Relaxed surfaces of Sr2La2Sc2SiGeO12 (R3)

Miller indices refer to the conventional cell with roughly a = 5.5 Å, c = 26.8 Å. A slab's termination, or an adsorbate's site, needn't be the most stable one. Unless it was free, the lattice is the bulk crystal's, which may come from another functional.

A (10-17) slab (4 Ge, 8 La, 48 O, 8 Sc, 4 Si and 8 Sr atoms), relaxed in r2SCAN with the first 29 atoms held:
80
Lattice="5.5185 0 0 -2.7593 14.297 0 0 0 27.5138" pbc="T T F"
Sr 2.759 0.537 11.631
O -1.211 7.789 11.74
O 5.329 0.585 11.768
Ge 0 6.371 11.997
O 1.177 4.904 12.221
O 0.239 12.152 12.229
La 2.759 12.194 12.377
O 4.061 5.283 12.526
Sc 2.759 3.695 12.787
O 1.368 2.177 13.046
Sr 0 9.564 13.108
O 2.546 9.593 13.187
O 4.34 2.433 13.251
Si 0 1.084 13.495
O -1.607 14 13.712
O 0.281 6.873 13.802
La 2.759 6.893 13.892
O 4.128 0.026 13.971
Sc 0 12.761 14.215
O -1.335 11.229 14.499
Sr 0 4.265 14.622
O 1.548 11.517 14.731
O 2.57 4.312 14.759
Ge 2.759 10.099 14.988
O 0.239 1.582 15.22
O -1.582 8.631 15.212
La 2.759 1.624 15.368
O 1.301 9.011 15.517
Sc 0 7.422 15.778
O 0.269 6.932 7.739
O -2.379 13.394 7.859
La -0.157 13.52 8.142
Sc -0.027 5.119 8.273
O 3.984 3.826 8.388
O -0.151 11.207 8.748
Sr 2.772 11.081 8.791
O 1.462 3.995 8.924
O 3.864 1.191 9.03
Ge 2.776 2.703 9.114
O 3.099 8.552 9.248
La -0.095 8.43 9.328
O 1.392 1.488 9.444
Sc 5.472 0.013 9.641
Sr 2.737 5.85 10.141
O 1.342 12.808 10.067
O -0.285 5.785 10.168
O -1.2 13.014 10.293
Si 0.009 11.632 10.536
O 1.197 10.331 10.733
O 3.103 3.104 10.848
La 0.039 3.11 10.958
O -1.377 10.613 10.989
Sc 2.754 9.023 11.201
O 1.406 7.474 11.449
O 4.106 5.922 16.026
O -0.199 13.354 16.124
Sr 2.75 13.37 16.194
O 1.553 6.147 16.26
Si 2.761 4.796 16.506
O 3.936 3.408 16.662
O 3.037 10.578 16.845
O 1.416 3.682 16.925
La 0.03 10.71 16.864
Sc 0.018 2.188 17.393
O 4.058 0.742 17.634
O -0.267 8.129 17.633
Sr 2.735 7.935 17.659
O 1.566 0.887 17.837
Ge -0.012 13.747 17.883
O 1.294 12.421 18.144
O 2.996 5.265 18.218
La -0.061 5.364 18.391
O -1.274 12.536 18.434
Sc 2.822 11.142 18.767
Sr 2.817 2.849 18.939
O 1.276 9.661 18.961
O -0.192 3.235 19.126
Si -0.03 8.681 19.203
O -1.348 9.635 19.354
O 0.193 7.281 19.94

A (10-17) slab (4 Ge, 8 La, 48 O, 8 Sc, 4 Si and 8 Sr atoms), relaxed in r2SCAN with the first 30 atoms held:
80
Lattice="5.5185 0 0 -2.7593 14.297 0 0 0 27.5956" pbc="T T F"
O 4.127 1.563 11.628
Sr 2.759 8.951 11.69
O 1.581 1.819 11.833
O -0.213 8.979 11.769
Si 2.759 0.471 12.077
O 1.152 13.387 12.294
O 3.04 6.26 12.383
La 0 6.279 12.474
O -1.391 13.71 12.553
Sc 2.759 12.148 12.796
O 1.424 10.615 13.081
Sr 2.759 3.651 13.203
O -0.189 3.699 13.341
O -1.211 10.903 13.312
Ge 0 9.485 13.569
O 2.998 0.969 13.802
O 1.177 8.018 13.794
La 0 1.01 13.949
O -1.458 8.397 14.098
Sc 2.759 6.808 14.36
O 1.368 5.291 14.618
Sr 0 12.678 14.681
O 4.34 5.546 14.823
O 2.546 12.707 14.759
Si 0 4.198 15.067
O 1.152 2.817 15.285
O 0.281 9.987 15.374
O 4.128 3.14 15.544
La 2.759 10.007 15.465
Sc 2.759 1.578 15.787
O 2.999 0.963 7.83
O 0.393 7.576 7.897
La 2.595 7.708 8.192
Sc 0.004 13.465 8.419
O 2.587 5.315 8.698
O -1.527 12.199 8.671
Sr 0.02 5.198 8.85
O 1.552 12.349 8.987
O -1.689 9.721 9.122
Si 2.783 11.134 9.284
La 2.666 2.471 9.427
O 0.341 2.565 9.375
O 1.451 9.967 9.494
Sc -0.046 8.507 9.668
O 4.148 6.968 10.077
Sr 2.755 14.283 10.224
O 1.522 7.194 10.346
O -0.202 14.231 10.319
Ge 2.768 5.742 10.577
O 3.989 4.352 10.777
O 3.045 11.485 10.902
La 0.027 11.551 11.026
O 1.31 4.684 11.082
Sc -0.003 3.073 11.326
O 1.402 0.067 16.069
O 2.58 7.466 16.232
O 4.277 0.319 16.33
Sr -0.005 7.442 16.254
Ge 2.76 13.196 16.595
O -1.552 11.718 16.748
O 0.232 4.689 16.845
La 2.786 4.791 16.95
O 1.357 12.031 17.057
Sc 0.016 10.483 17.529
Sr -0.025 2.106 17.686
O 2.489 2.233 17.681
O -1.517 9.055 17.718
Si 2.745 7.828 17.866
O 1.608 9.174 17.917
O 3.995 6.602 18.189
O 1.537 6.691 18.404
O -2.492 13.679 18.399
La -0.06 13.717 18.471
Sc 0.054 5.35 18.771
O 4.087 3.864 19.021
Sr 2.82 11.177 19.041
O -0.213 11.56 19.231
Ge 2.726 2.796 19.395
O 1.328 3.846 19.447
O 2.985 1.257 20.102

A (10-11) slab (3 Ge, 6 La, 36 O, 6 Sc, 3 Si and 6 Sr atoms), relaxed in r2SCAN with the first 25 atoms held:
60
Lattice="5.5185 0 0 -2.7593 9.0878 0 0 0 29.7401" pbc="T T F"
O 4.184 3.655 12.161
Sr 0 8.258 12.375
O 1.548 3.72 12.525
O 2.57 8.203 12.51
Sc 0 4.996 12.956
O -1.607 6.26 13.393
O 3.04 1.673 13.474
La 0 1.628 13.555
O 1.368 6.332 13.801
Si 2.759 7.443 14.138
O -1.392 8.561 14.519
Sr 2.759 4.156 14.724
O -0.213 4.125 14.802
O 1.581 8.618 14.842
Sc 2.759 0.786 15.324
O 1.177 2.068 15.694
O 2.998 6.682 15.765
La 0 6.616 15.903
O 4.061 2.154 16.173
Ge 0 3.321 16.49
O 1.424 4.493 16.867
Sr 0 0.008 17.08
O -1.211 4.558 17.23
O -0.189 9.041 17.215
Sc 2.759 5.834 17.661
O 3.081 2.743 7.471
Sc 2.745 4.411 8.315
La 2.696 1.001 8.767
O 1.139 5.49 8.814
O 0.43 1.096 8.874
O -1.28 5.436 9.17
Si 0.034 6.524 9.644
O 1.183 7.82 9.691
Sr -0.028 3.268 9.99
O 2.52 3.35 10.061
O -1.239 7.669 10.106
Sc 2.74 9.049 10.417
O 3.932 1.278 10.966
La 2.781 5.836 11.201
O 0.293 5.909 11.193
O 1.294 1.307 11.517
Ge 2.746 2.479 11.767
La 2.764 2.4 18.191
O 1.201 7.126 18.156
O 0.285 2.558 18.254
O -1.37 7.137 18.503
Si 0 8.288 18.863
O 4.078 0.425 19.227
O 2.448 4.822 19.449
Sr -0.048 5.043 19.406
O 1.575 0.395 19.517
Sc 0.05 1.626 20.184
O 0.223 7.539 20.478
O 4.066 2.997 20.589
La 2.69 7.459 20.593
Ge 2.731 4.064 21.055
O 1.457 2.873 21.187
O 5.341 0.31 21.725
Sr 2.833 0.657 21.659
O 3.014 5.469 21.986

A (11-20) slab (4 Ge, 8 La, 48 O, 8 Sc, 4 Si and 8 Sr atoms), relaxed in r2SCAN with the first 32 atoms held:
80
Lattice="9.4974 0 0 -3.2065 9.0044 0 0 0 26.6776" pbc="T T F"
O 7.787 1.213 11.782
O 1.506 5.686 11.758
Sr 3.175 1.131 11.971
Si 6.32 2.251 11.971
La -0.045 3.366 11.971
Sc 3.178 4.514 11.971
Sr 6.298 5.625 11.971
Ge -0.029 6.754 11.971
La 3.124 7.877 11.971
Sc 6.241 8.987 11.971
O 4.854 3.287 12.21
O -1.569 7.82 12.252
O 5.662 1.017 13.123
O -0.722 5.441 13.148
O 0.718 1.398 13.272
O 7.102 3.135 13.339
O 3.92 5.91 13.339
O 0.803 7.662 13.395
O 2.282 3.507 13.519
O 5.389 7.946 13.552
O 3.11 1.183 14.517
O 6.184 5.715 14.541
Sc 4.781 0.011 14.73
Sr 7.902 1.123 14.73
Ge 1.574 2.252 14.73
La 4.728 3.375 14.73
Sc 7.844 4.484 14.73
Sr 1.571 5.633 14.73
Si 4.717 6.753 14.73
La -1.648 7.868 14.73
O 0.034 3.318 15.011
O 3.25 7.789 14.969
O 6.666 2.983 8.164
O 2.466 3.505 8.178
O 0.354 7.481 8.157
O 5.542 7.903 8.284
O 3.064 1.137 9.057
La 4.672 3.323 9.148
O 6.123 5.674 9.139
La -1.693 7.805 9.091
Sr 7.85 1.061 9.166
Sc 7.686 4.298 9.203
Sr 1.53 5.576 9.155
Sc 1.4 8.79 9.166
Ge 1.662 2.358 9.294
O 0.008 3.272 9.301
O 3.236 7.73 9.324
Si 4.818 6.867 9.388
O 0.75 0.92 10.167
O 3.935 5.511 10.188
O 5.536 1.39 10.532
O -0.861 5.871 10.451
O 2.241 3.112 10.83
O 5.354 7.587 10.814
O 7.064 3.464 10.886
O 0.757 8.033 10.857
O 0.852 0.905 15.822
O 4.028 5.485 15.798
O 5.633 1.46 15.877
O -0.78 5.945 15.87
O 2.394 3.17 16.235
O 5.501 7.643 16.153
O 7.107 3.479 16.498
O 0.806 8.053 16.514
Si 6.222 2.129 17.314
O 7.823 1.279 17.375
O 1.54 5.73 17.414
Ge -0.119 6.64 17.414
Sc 0.149 0.186 17.528
La 0.004 3.419 17.502
Sc 3.368 4.694 17.503
La 3.185 7.945 17.48
O 4.931 3.308 17.598
Sr 6.374 5.666 17.617
Sr 3.228 1.18 17.666
O -1.5 7.856 17.693
O 5.602 1.004 18.394
O 0.963 1.653 18.522
O -0.806 5.396 18.511
O 4.16 6.179 18.511

A (01-18) slab (4 Ge, 8 La, 48 O, 8 Sc, 4 Si and 8 Sr atoms), relaxed in r2SCAN with the first 32 atoms held:
80
Lattice="5.5185 0 0 0 15.5715 0 0 0 26.6205" pbc="T T F"
La 0 5.668 11.946
O 2.998 5.822 11.947
Si 2.759 7.617 11.949
Sr 0 9.56 11.944
Sc 2.759 11.48 11.907
La 0 13.439 11.925
O 3.04 13.531 11.931
O 2.546 1.704 11.968
Sr 0 1.787 11.963
Sc 2.759 3.745 11.979
O 2.57 9.414 11.951
Ge 2.759 15.405 11.952
O 4.127 7.744 13.124
O 1.177 11.687 13.226
O 4.184 15.559 13.174
O 1.152 3.882 13.308
O 1.581 7.476 13.312
O 1.548 15.256 13.386
O 4.128 3.543 13.546
O 4.061 11.288 13.506
La 2.759 1.757 14.692
O 0.239 1.91 14.693
Si 0 3.706 14.695
O 5.329 5.503 14.697
Sr 2.759 5.648 14.69
Sc 0 7.569 14.653
La 2.759 9.528 14.671
O 0.281 9.62 14.677
Ge 0 11.493 14.698
Sr 2.759 13.447 14.709
O 5.305 13.364 14.714
Sc 0 15.405 14.725
O 3.941 3.619 8.193
O 1.945 7.781 8.166
O 1.941 15.499 8.152
O 4.091 11.397 8.273
O 0.18 1.892 9.143
Sr 2.846 5.717 9.149
Sr 2.861 13.447 9.106
Sc 0.261 15.356 9.128
La 2.786 1.8 9.171
O 5.483 5.605 9.153
Sc 0.284 7.651 9.184
La 2.837 9.595 9.18
O 0.156 9.745 9.221
O 5.499 13.271 9.201
Ge 5.364 3.733 9.281
Si 5.365 11.496 9.363
O 1.524 3.826 10.215
O 1.482 11.579 10.164
O 3.957 15.543 10.412
O 3.942 7.755 10.507
O 4.425 3.704 10.824
O 4.462 11.467 10.787
O 1.256 15.224 10.836
O 1.348 7.45 10.855
O 1.42 3.792 15.779
O 3.862 7.721 15.82
O 1.52 11.563 15.788
O 3.818 15.491 15.853
O 4.338 3.58 16.117
O 4.326 11.376 16.216
O 1.241 7.47 16.448
O 1.277 15.3 16.503
Si 2.918 15.38 17.281
O 2.637 1.562 17.432
Sc 2.482 3.648 17.446
La 5.429 5.587 17.43
O 2.829 5.686 17.438
Ge 2.923 7.581 17.368
O 2.792 13.587 17.395
Sr 5.449 1.714 17.537
O 2.615 9.419 17.527
Sr 5.489 9.505 17.543
Sc 2.501 11.508 17.49
La 5.406 13.44 17.473
O 4.183 15.34 18.377
O 0.824 3.81 18.473
O 4.341 7.515 18.455
O 0.816 11.672 18.484
